Relaxed surfaces of RbBa4Nb13O22 (I4mm)

Miller indices refer to the conventional cell with roughly a = 4.2 Å, c = 62.9 Å. A slab's termination, or an adsorbate's site, needn't be the most stable one. Unless it was free, the lattice is the bulk crystal's, which may come from another functional.

A (001) slab (4 Ba, 13 Nb, 22 O and 1 Rb atoms), relaxed in r2SCAN with the first 25 atoms held:
40
Lattice="4.1765 0 0 0 4.1765 0 0 0 44.6031" pbc="T T F"
Nb 0 0 14.079
O 2.088 0 14.164
O 0 2.088 14.164
O 0 0 16.164
Ba 2.088 2.088 16.169
O 2.088 0 18.167
O 0 2.088 18.167
Nb 0 0 18.254
Nb 2.088 0 20.283
Nb 0 2.088 20.283
O 2.088 2.088 20.282
Nb 0 0 22.312
O 2.088 0 22.398
O 0 2.088 22.398
O 0 0 24.398
Ba 2.088 2.088 24.403
O 2.088 0 26.405
O 0 2.088 26.405
Nb 0 0 26.488
Nb 2.088 0 28.523
Nb 0 2.088 28.523
O 2.088 2.088 28.513
Nb 0 0 30.554
O 2.088 0 30.629
O 0 2.088 30.629
O 0 0 7.948
Ba 2.088 2.088 8.075
O 2.088 0 9.922
O 0 2.088 9.922
Nb 0 0 9.998
O 2.088 2.088 12.041
Nb 2.088 0 12.056
Nb 0 2.088 12.056
O 0 0 32.622
Ba 2.088 2.088 32.692
O 2.088 0 34.593
O 0 2.088 34.593
Nb 0 0 34.751
O 0 0 36.567
Rb 2.088 2.088 36.828

A (100) slab (20 Ba, 65 Nb, 110 O and 5 Rb atoms), relaxed in r2SCAN:
200
Lattice="4.1765 0 0 0 62.8616 0 0 0 24.253" pbc="T T F"
O 2.088 10.35 7.75
O 2.088 2.137 7.772
O 2.088 6.202 7.773
O 2.088 52.611 7.807
O 2.088 56.783 7.769
O 2.088 60.846 7.778
O 0 16.259 7.888
O 0 23.19 7.904
O 0 31.376 7.908
O 0 39.558 7.917
Rb 0 47.758 7.904
Nb 2.088 0.062 8
Nb 0 2.118 8.023
Nb 0 6.223 8.023
Nb 2.088 8.278 7.995
Nb 0 10.331 8.009
O 0 12.401 8.013
O 2.088 21.088 7.956
Nb 2.088 23.197 8.013
O 2.088 25.289 7.969
O 2.088 29.281 7.974
Nb 2.088 31.382 8.022
O 2.088 33.471 7.963
O 2.088 37.45 7.955
Nb 2.088 39.537 8.037
O 2.088 41.651 8.026
Nb 2.088 54.705 7.998
Nb 0 56.767 8.017
Nb 0 60.874 8.021
O 0 4.17 8.066
O 2.088 14.324 8.121
Ba 0 19.189 8.135
Ba 0 27.298 8.061
Ba 0 35.46 8.053
O 2.088 45.551 8.144
Nb 0 52.561 8.085
O 0 58.816 8.051
Nb 0 14.437 8.189
Ba 0 43.635 8.176
O 0 50.632 8.296
O 2.088 19.129 9.909
O 2.088 35.461 9.942
Nb 0 0.065 9.969
O 2.088 0.062 10.016
O 0 2.177 10.01
Ba 2.088 4.174 10.01
O 0 6.17 10.01
Nb 0 8.283 9.965
O 2.088 8.278 10.012
O 0 10.396 9.998
Ba 2.088 12.375 10.032
Nb 2.088 21.212 9.976
Nb 0 23.21 9.966
Nb 2.088 25.199 9.977
O 2.088 27.289 9.96
Nb 2.088 29.381 9.983
Nb 0 31.376 9.968
Nb 2.088 33.372 9.976
O 0 37.436 10.05
Nb 2.088 37.551 9.969
Nb 0 39.555 9.973
Nb 2.088 41.559 10.025
Nb 2.088 45.813 10.023
O 2.088 47.698 10.002
O 0 52.629 10.045
Nb 0 54.731 9.975
O 2.088 54.715 10.014
O 0 56.842 10.006
Ba 2.088 58.821 10.002
O 0 60.813 10.009
O 0 14.355 10.079
Rb 2.088 16.435 10.055
O 0 21.087 10.066
O 0 25.316 10.051
O 0 29.263 10.056
O 0 33.489 10.053
O 0 41.66 10.079
O 2.088 43.656 10.079
O 0 45.652 10.077
Ba 2.088 50.499 10.069
Nb 2.088 0.064 12.127
Nb 0 2.076 12.127
O 2.088 2.172 12.127
O 0 4.17 12.127
O 2.088 6.173 12.127
Nb 0 6.274 12.127
Nb 2.088 8.279 12.127
Nb 0 10.283 12.127
O 2.088 10.375 12.127
O 0 12.404 12.127
O 2.088 14.336 12.127
Nb 0 14.477 12.127
O 0 16.348 12.127
Ba 0 19.221 12.127
O 2.088 21.086 12.127
O 0 23.201 12.127
Nb 2.088 23.217 12.127
O 2.088 25.304 12.127
Ba 0 27.292 12.127
O 2.088 29.274 12.127
O 0 31.378 12.127
Nb 2.088 31.376 12.127
O 2.088 33.477 12.127
Ba 0 35.465 12.127
O 2.088 37.439 12.127
O 0 39.528 12.127
Nb 2.088 39.534 12.127
O 2.088 41.631 12.127
Ba 0 43.708 12.127
O 2.088 45.645 12.127
Rb 0 47.763 12.127
O 0 50.62 12.127
O 2.088 52.596 12.127
Nb 0 52.66 12.127
Nb 2.088 54.717 12.127
Nb 0 56.728 12.127
O 2.088 56.824 12.127
O 0 58.824 12.127
O 2.088 60.818 12.127
Nb 0 60.912 12.127
O 2.088 0.062 14.237
O 0 2.177 14.243
Ba 2.088 4.174 14.243
O 0 6.17 14.243
O 2.088 8.278 14.241
Ba 2.088 12.375 14.221
O 0 14.355 14.174
Rb 2.088 16.435 14.198
O 0 21.087 14.187
O 0 25.316 14.202
O 0 29.263 14.197
O 0 33.489 14.2
O 0 37.436 14.203
Nb 2.088 41.559 14.228
O 0 41.66 14.174
O 2.088 43.656 14.174
O 0 45.652 14.176
Nb 2.088 45.813 14.23
Ba 2.088 50.499 14.184
O 0 52.629 14.208
O 2.088 54.715 14.239
O 0 56.842 14.247
O 0 60.813 14.244
Nb 0 0.065 14.284
Nb 0 8.283 14.288
O 0 10.396 14.255
O 2.088 19.129 14.344
Nb 2.088 21.212 14.277
Nb 0 23.21 14.287
Nb 2.088 25.199 14.276
O 2.088 27.289 14.293
Nb 2.088 29.381 14.27
Nb 0 31.376 14.285
Nb 2.088 33.372 14.277
O 2.088 35.461 14.311
Nb 2.088 37.551 14.284
Nb 0 39.555 14.28
O 2.088 47.698 14.251
Nb 0 54.731 14.278
Ba 2.088 58.821 14.251
O 0 50.632 15.957
O 2.088 14.324 16.132
Nb 0 14.437 16.064
Ba 0 19.189 16.118
Ba 0 43.635 16.077
O 2.088 45.551 16.109
Nb 0 2.118 16.23
O 0 4.17 16.187
Nb 0 6.223 16.23
Nb 0 10.331 16.244
O 0 12.401 16.24
Nb 2.088 23.197 16.24
Ba 0 27.298 16.192
Nb 2.088 31.382 16.231
Ba 0 35.46 16.2
Nb 2.088 39.537 16.216
O 2.088 41.651 16.227
Nb 0 52.561 16.168
Nb 0 56.767 16.236
O 0 58.816 16.202
Nb 0 60.874 16.232
Nb 2.088 0.062 16.253
Nb 2.088 8.278 16.258
O 2.088 21.088 16.297
O 0 23.19 16.349
O 2.088 25.289 16.284
O 2.088 29.281 16.279
O 0 31.376 16.345
O 2.088 33.471 16.29
O 2.088 37.45 16.298
O 0 39.558 16.336
Rb 0 47.758 16.349
Nb 2.088 54.705 16.255
O 0 16.259 16.365
O 2.088 52.611 16.446
O 2.088 2.137 16.481
O 2.088 6.202 16.48
O 2.088 10.35 16.503
O 2.088 56.783 16.484
O 2.088 60.846 16.475

A (101) slab (12 Ba, 39 Nb, 66 O and 3 Rb atoms), relaxed in r2SCAN with the first 43 atoms held:
120
Lattice="4.1765 0 0 -2.0883 31.5001 0 0 0 28.2648" pbc="T T F"
Ba 2.088 11.952 11.854
O 0 13.855 11.98
Rb 2.088 15.919 12.117
O 2.088 18.661 12.3
O 0 20.614 12.429
Nb 2.088 20.677 12.433
Nb 0 22.734 12.57
O 0 24.841 12.71
Nb 2.088 24.757 12.704
O 2.088 26.837 12.843
O 0 28.835 12.975
Nb 2.088 28.922 12.981
Nb 0 30.946 13.116
Nb 0 1.471 13.25
O 2.088 1.557 13.256
O 0 3.553 13.389
Nb 0 5.638 13.527
O 2.088 5.555 13.522
Nb 2.088 7.668 13.662
Nb 0 9.695 13.797
O 2.088 9.77 13.802
O 0 11.785 13.936
O 2.088 13.716 14.064
Nb 0 13.856 14.073
O 0 15.719 14.197
Ba 0 18.502 14.382
O 2.088 20.476 14.513
O 0 22.592 14.654
Nb 2.088 22.595 14.654
O 2.088 24.703 14.794
Ba 0 26.703 14.927
O 2.088 28.696 15.059
O 0 30.807 15.199
Nb 2.088 30.808 15.199
O 0 1.418 15.34
Ba 2.088 3.419 15.473
O 0 5.416 15.605
Nb 0 7.53 15.746
O 2.088 7.52 15.745
O 0 9.632 15.885
Ba 2.088 11.675 16.021
O 0 13.578 16.147
Rb 2.088 15.642 16.285
Rb 2.088 16.254 7.81
O 0 20.94 8.097
Nb 2.088 20.912 8.362
Nb 0 23.018 8.433
O 0 25.108 8.353
O 2.088 18.94 8.464
Nb 2.088 25.071 8.588
O 0 29.162 8.621
O 2.088 27.116 8.77
O 2.088 1.81 8.883
Nb 2.088 29.171 8.861
Nb 0 31.222 8.978
Nb 0 1.776 9.136
O 2.088 5.868 9.173
O 0 3.822 9.343
Nb 0 5.88 9.417
O 2.088 10.005 9.373
Nb 2.088 7.928 9.526
O 0 15.777 9.478
Nb 0 9.935 9.643
O 0 12.07 9.707
O 2.088 13.966 10.004
Nb 0 13.97 10.068
Ba 0 18.755 10.154
O 2.088 20.806 10.332
O 0 22.888 10.443
Nb 2.088 22.906 10.392
O 2.088 25.005 10.581
Ba 0 26.987 10.705
O 2.088 28.983 10.846
Nb 2.088 31.095 10.931
O 0 31.088 10.987
O 0 1.697 11.127
Ba 2.088 3.699 11.255
O 0 5.709 11.401
Nb 0 7.825 11.479
O 2.088 7.803 11.535
O 0 9.937 11.644
O 2.088 18.375 16.569
O 0 20.345 16.557
Nb 2.088 20.44 16.664
Nb 0 22.456 16.816
Nb 2.088 24.455 16.947
O 0 24.573 16.86
O 2.088 26.554 17.1
O 0 28.552 17.124
Nb 2.088 28.655 17.226
O 2.088 1.278 17.406
Nb 0 30.659 17.362
Nb 0 1.162 17.49
O 0 3.258 17.639
O 2.088 5.25 17.661
Nb 0 5.358 17.756
Nb 2.088 7.366 17.901
O 2.088 9.485 17.941
Nb 0 9.456 18.022
O 0 11.445 18.032
O 2.088 13.469 18.152
Nb 0 13.742 18.282
O 0 15.582 18.296
Ba 0 18.303 18.369
O 2.088 20.204 18.659
Nb 2.088 22.32 18.741
O 0 22.304 18.862
O 2.088 24.419 18.943
Ba 0 26.432 18.981
O 2.088 28.42 19.21
Nb 2.088 30.528 19.29
O 0 30.522 19.41
O 0 1.128 19.488
Ba 2.088 3.122 19.524
O 0 5.088 19.77
Nb 0 7.143 19.804
O 2.088 7.193 19.936
O 0 9.29 19.947
Ba 2.088 11.525 19.987
O 0 13.178 20.048

A (101) slab (12 Ba, 39 Nb, 66 O and 3 Rb atoms), relaxed in r2SCAN with the first 42 atoms held:
120
Lattice="4.1765 0 0 -2.0883 31.5001 0 0 0 28.2197" pbc="T T F"
Rb 2.088 15.919 11.935
O 2.088 18.661 12.117
O 0 20.614 12.247
Nb 2.088 20.677 12.251
Nb 0 22.734 12.388
O 0 24.841 12.528
Nb 2.088 24.757 12.522
O 2.088 26.837 12.66
O 0 28.835 12.793
Nb 2.088 28.922 12.799
Nb 0 30.946 12.934
Nb 0 1.471 13.068
O 2.088 1.557 13.074
O 0 3.553 13.206
Nb 0 5.638 13.345
O 2.088 5.555 13.339
Nb 2.088 7.668 13.48
Nb 0 9.695 13.614
O 2.088 9.77 13.619
O 0 11.785 13.753
O 2.088 13.716 13.882
Nb 0 13.856 13.891
O 0 15.719 14.015
Ba 0 18.502 14.2
O 2.088 20.476 14.331
O 0 22.592 14.471
Nb 2.088 22.595 14.472
O 2.088 24.703 14.612
Ba 0 26.703 14.744
O 2.088 28.696 14.877
O 0 30.807 15.017
Nb 2.088 30.808 15.017
O 0 1.418 15.157
Ba 2.088 3.419 15.29
O 0 5.416 15.423
Nb 0 7.53 15.563
O 2.088 7.52 15.563
O 0 9.632 15.703
Ba 2.088 11.675 15.839
O 0 13.578 15.965
Rb 2.088 15.642 16.102
O 2.088 18.385 16.285
O 0 21.063 7.836
Nb 2.088 20.957 8.184
O 0 25.176 8.185
O 2.088 19.071 8.264
Nb 0 23.095 8.273
Nb 2.088 25.107 8.41
O 0 29.181 8.43
O 2.088 27.15 8.59
O 2.088 1.818 8.705
Nb 2.088 29.191 8.677
Nb 0 31.234 8.801
Nb 0 1.778 8.953
O 2.088 5.852 8.983
O 0 3.817 9.153
Nb 0 5.866 9.229
O 2.088 9.986 9.203
Nb 2.088 7.908 9.34
Nb 0 9.956 9.475
O 0 11.995 9.634
O 0 15.827 9.733
Ba 0 18.481 9.748
O 2.088 13.894 9.89
Nb 0 14.002 9.946
O 2.088 20.859 10.151
Nb 2.088 22.943 10.225
O 0 22.927 10.274
O 2.088 25.045 10.411
Ba 0 27.001 10.526
O 2.088 28.992 10.662
O 0 31.095 10.809
Nb 2.088 31.1 10.754
O 0 1.702 10.946
Ba 2.088 3.694 11.078
O 0 5.689 11.214
Nb 0 7.802 11.295
O 2.088 7.792 11.349
O 0 9.904 11.47
Ba 2.088 11.875 11.675
O 0 13.834 11.839
O 0 20.354 16.364
Nb 2.088 20.456 16.445
Nb 0 22.461 16.627
O 0 24.575 16.68
Nb 2.088 24.455 16.768
O 2.088 26.554 16.925
O 0 28.556 16.943
Nb 2.088 28.659 17.044
O 2.088 1.284 17.223
Nb 0 30.664 17.181
Nb 0 1.17 17.311
O 0 3.269 17.466
O 2.088 5.267 17.488
Nb 0 5.372 17.59
Nb 2.088 7.375 17.72
Nb 0 9.381 17.809
O 2.088 9.488 17.751
O 0 11.487 17.886
O 2.088 13.451 18.037
Nb 0 13.596 18.081
Ba 0 18.387 18.142
O 0 15.486 18.261
O 2.088 20.19 18.444
Nb 2.088 22.323 18.555
O 0 22.29 18.674
O 2.088 24.412 18.767
Ba 0 26.44 18.799
O 2.088 28.426 19.028
Nb 2.088 30.536 19.107
O 0 30.527 19.228
O 0 1.136 19.307
Ba 2.088 3.146 19.342
O 0 5.142 19.577
Nb 0 7.248 19.643
O 2.088 7.252 19.768
O 0 9.358 19.812
Ba 2.088 11.284 19.796
O 0 13.217 19.959
Rb 2.088 15.134 20.374

A (102) slab (20 Ba, 65 Nb, 110 O and 5 Rb atoms), relaxed in r2SCAN with the first 83 atoms held:
200
Lattice="4.1765 0 0 0 63.4142 0 0 0 27.9528" pbc="T T F"
O 0 0.721 11.923
Nb 2.088 32.344 11.912
O 0 32.428 11.923
Ba 0 17.831 12.09
O 0 49.559 12.093
Ba 2.088 2.709 12.187
O 2.088 34.412 12.187
O 2.088 19.792 12.351
O 2.088 51.499 12.351
Nb 0 51.562 12.359
O 0 4.693 12.451
O 0 36.4 12.451
Nb 2.088 36.483 12.462
O 0 21.894 12.63
Nb 2.088 21.897 12.63
Nb 2.088 53.605 12.63
Nb 0 6.793 12.73
O 2.088 6.783 12.729
Nb 0 38.5 12.73
O 2.088 23.992 12.909
Nb 0 55.615 12.897
O 2.088 55.699 12.909
O 0 8.881 13.007
Nb 2.088 40.513 12.997
O 0 40.588 13.007
Ba 0 25.978 13.173
O 0 57.681 13.172
Ba 2.088 10.911 13.277
O 2.088 42.59 13.273
O 2.088 27.959 13.436
O 2.088 59.666 13.436
Nb 0 59.752 13.447
O 0 12.801 13.528
O 0 44.509 13.528
Nb 2.088 44.648 13.547
O 0 30.056 13.714
Nb 2.088 30.057 13.715
Nb 2.088 61.764 13.715
Rb 2.088 14.852 13.801
O 2.088 46.498 13.793
Nb 0 0.362 13.982
O 2.088 0.446 13.993
O 2.088 32.153 13.993
O 2.088 17.577 14.163
Ba 2.088 49.263 14.16
O 0 2.429 14.257
Ba 0 34.141 14.257
O 0 19.517 14.421
Nb 2.088 19.579 14.429
O 0 51.224 14.421
O 2.088 4.418 14.521
Nb 0 4.501 14.532
O 2.088 36.125 14.521
Nb 0 21.622 14.7
Nb 0 53.33 14.7
O 2.088 53.326 14.7
Nb 2.088 6.518 14.8
O 0 38.215 14.799
Nb 2.088 38.225 14.8
Nb 2.088 23.632 14.968
O 0 23.716 14.979
O 0 55.424 14.979
Nb 0 8.531 15.067
O 2.088 8.606 15.077
O 2.088 40.313 15.077
O 2.088 25.699 15.242
Ba 2.088 57.41 15.243
O 0 10.608 15.343
Ba 0 42.343 15.347
O 0 27.684 15.506
Nb 2.088 27.77 15.517
O 0 59.391 15.506
O 2.088 12.526 15.598
Nb 0 12.666 15.617
O 2.088 44.233 15.598
Nb 0 29.781 15.785
Nb 0 61.489 15.785
O 2.088 61.488 15.785
O 0 14.516 15.863
Rb 0 46.284 15.871
O 0 0.171 16.063
Nb 2.088 31.794 16.052
O 0 31.878 16.063
Ba 0 18.881 8.029
O 2.088 52.175 8.067
O 2.088 20.432 8.243
O 0 50.2 8.343
Nb 0 52.131 8.309
O 0 22.472 8.451
Nb 2.088 54.222 8.545
Nb 2.088 22.536 8.586
O 2.088 56.302 8.587
O 2.088 24.584 8.78
Nb 0 56.235 8.828
O 0 58.261 9.127
O 2.088 60.305 9.113
Ba 0 26.562 9.151
O 2.088 28.542 9.318
Ba 2.088 11.557 9.416
Nb 0 60.294 9.366
Rb 2.088 15.352 9.531
O 0 30.639 9.543
O 0 13.187 9.581
Nb 2.088 62.329 9.627
O 2.088 1 9.696
Nb 2.088 30.629 9.67
Nb 0 0.939 9.938
O 2.088 18.154 9.887
O 2.088 32.712 9.923
Ba 2.088 49.971 9.914
O 0 2.971 10.25
O 2.088 4.988 10.274
O 0 20.104 10.315
Nb 2.088 20.219 10.284
Ba 0 34.687 10.257
O 0 51.888 10.284
Nb 0 5 10.483
Nb 0 22.222 10.501
O 2.088 36.687 10.464
O 2.088 53.923 10.54
Nb 0 53.962 10.499
O 2.088 9.113 10.615
Nb 2.088 7.007 10.728
O 0 38.782 10.675
Nb 2.088 24.202 10.767
Nb 2.088 38.787 10.787
O 0 56.047 10.813
O 0 24.3 10.873
Nb 0 8.923 10.996
O 2.088 26.287 11.012
O 2.088 40.862 10.985
Ba 2.088 57.989 11.057
O 0 11.056 11.181
Nb 2.088 28.367 11.311
O 0 59.954 11.328
O 0 28.24 11.387
Ba 0 42.755 11.365
O 2.088 13.077 11.509
Nb 0 13.251 11.524
Nb 0 30.353 11.574
O 2.088 44.706 11.64
O 2.088 62.045 11.623
Nb 0 62.05 11.574
O 0 15.106 11.694
Rb 0 46.724 11.724
O 0 49.133 15.919
Ba 0 17.5 16.054
O 2.088 33.824 16.311
Ba 2.088 2.142 16.359
O 2.088 19.224 16.426
Nb 0 50.967 16.384
O 0 35.753 16.528
O 0 4.107 16.61
Nb 2.088 21.399 16.647
Nb 2.088 35.89 16.592
O 2.088 51.012 16.66
Nb 2.088 53.101 16.697
O 0 21.328 16.757
Nb 0 6.199 16.936
O 2.088 6.199 16.889
Nb 0 37.835 16.943
Nb 0 55.121 16.94
O 2.088 23.436 16.991
O 0 39.941 17.126
O 0 8.292 17.204
Ba 0 25.458 17.181
O 2.088 55.127 17.175
O 0 57.154 17.179
Nb 2.088 40.073 17.346
Ba 2.088 10.269 17.384
O 2.088 41.979 17.377
O 2.088 27.405 17.513
O 0 43.879 17.511
Nb 2.088 44.072 17.504
Nb 0 59.191 17.481
O 0 12.229 17.618
Nb 2.088 29.487 17.716
O 2.088 59.128 17.708
O 0 29.493 17.836
Nb 2.088 61.213 17.773
O 2.088 31.575 18.049
Nb 0 63.243 18.026
O 2.088 45.707 18.11
O 0 1.861 18.275
Rb 2.088 14.379 18.301
Ba 0 33.529 18.274
O 2.088 63.238 18.268
Nb 0 3.884 18.588
O 2.088 35.387 18.616
O 2.088 3.812 18.82
Nb 2.088 37.374 18.839
Nb 2.088 5.893 18.881
O 0 37.43 18.943
O 2.088 39.424 19.053
Nb 0 7.923 19.162
O 0 9.91 19.423
O 2.088 7.883 19.461
O 2.088 11.833 19.518
Nb 0 11.964 19.508
O 0 13.636 20.125

A (103) slab (12 Ba, 39 Nb, 66 O and 3 Rb atoms), relaxed in r2SCAN with the first 45 atoms held:
120
Lattice="4.1765 0 0 -2.0883 32.0491 0 0 0 27.8878" pbc="T T F"
O 0 1.587 11.698
O 2.088 23.191 11.746
Rb 2.088 14.014 12.046
Nb 0 3.636 12.107
O 2.088 3.555 12.091
Ba 0 25.157 12.138
Nb 2.088 5.632 12.505
O 2.088 27.116 12.528
O 2.088 16.709 12.583
Nb 0 7.624 12.902
O 2.088 7.698 12.916
O 0 29.191 12.942
Nb 2.088 29.192 12.942
O 0 18.628 12.966
Nb 2.088 18.69 12.978
O 0 9.678 13.311
Nb 0 20.711 13.381
O 2.088 31.266 13.355
Ba 2.088 1.183 13.747
O 2.088 11.576 13.689
Nb 0 11.714 13.717
Nb 2.088 22.7 13.777
O 0 22.783 13.794
O 0 3.147 14.139
O 0 13.544 14.082
O 2.088 24.744 14.185
Nb 0 5.224 14.553
O 2.088 5.214 14.551
Ba 0 16.28 14.627
O 0 26.708 14.576
Nb 2.088 26.794 14.593
O 0 7.289 14.964
O 2.088 18.22 15.014
Nb 0 28.783 14.99
Ba 2.088 9.298 15.365
O 0 20.3 15.428
Nb 2.088 20.303 15.429
Nb 2.088 30.774 15.387
O 0 30.858 15.403
O 0 11.168 15.737
O 0 0.771 15.794
O 2.088 22.375 15.842
Rb 2.088 13.197 16.142
O 2.088 2.738 16.187
Nb 0 2.82 16.203
O 2.088 4.579 7.672
Rb 2.088 14.886 7.844
Nb 0 4.733 8.036
Ba 0 26.281 8.198
O 2.088 27.968 8.431
Nb 2.088 6.505 8.475
O 2.088 8.556 8.624
O 0 19.527 8.717
Nb 0 8.418 8.824
O 2.088 17.489 8.8
O 0 30.028 8.806
Nb 2.088 30.029 8.934
Nb 2.088 19.444 8.96
O 0 10.495 9.18
O 0 0.041 9.292
Nb 0 21.545 9.307
O 0 14.202 9.416
O 0 23.662 9.513
O 2.088 12.333 9.712
Nb 2.088 23.454 9.729
Ba 2.088 1.848 9.756
Nb 0 12.335 9.78
O 2.088 25.556 9.805
O 0 3.932 9.9
Nb 0 6.039 10.369
O 2.088 6.069 10.438
Ba 0 17.083 10.491
O 0 27.516 10.491
Nb 2.088 27.675 10.453
O 0 8.108 10.817
Nb 0 29.619 10.834
O 2.088 19.076 10.904
Ba 2.088 10.023 11.29
O 0 21.122 11.285
Nb 2.088 21.137 11.254
Nb 2.088 31.567 11.254
O 0 31.669 11.334
O 0 12.013 11.656
Ba 0 24.236 16.263
O 2.088 26.252 16.645
Nb 2.088 4.819 16.665
O 2.088 15.836 16.669
Nb 0 6.845 17.035
O 2.088 6.909 16.967
O 0 17.759 16.977
Nb 2.088 17.853 17.058
O 0 28.332 17.06
Nb 2.088 28.313 17.089
O 0 8.832 17.347
O 2.088 30.376 17.479
Nb 0 19.813 17.552
O 2.088 10.795 17.717
Nb 0 11.034 17.894
O 0 21.911 17.859
O 0 12.871 18.115
Nb 2.088 21.981 18.092
O 0 2.484 18.152
O 2.088 23.944 18.166
Ba 2.088 0.744 18.273
Ba 0 15.485 18.515
Nb 0 4.564 18.566
Nb 2.088 25.951 18.616
O 2.088 4.447 18.67
O 0 25.819 18.843
O 0 6.532 19.037
Nb 0 27.884 19.015
O 2.088 17.243 19.05
Ba 2.088 8.631 19.304
Nb 2.088 19.22 19.402
Nb 2.088 30.014 19.41
O 0 19.262 19.512
O 0 10.293 19.581
O 0 29.831 19.711
O 2.088 21.26 19.767
O 2.088 31.826 19.75
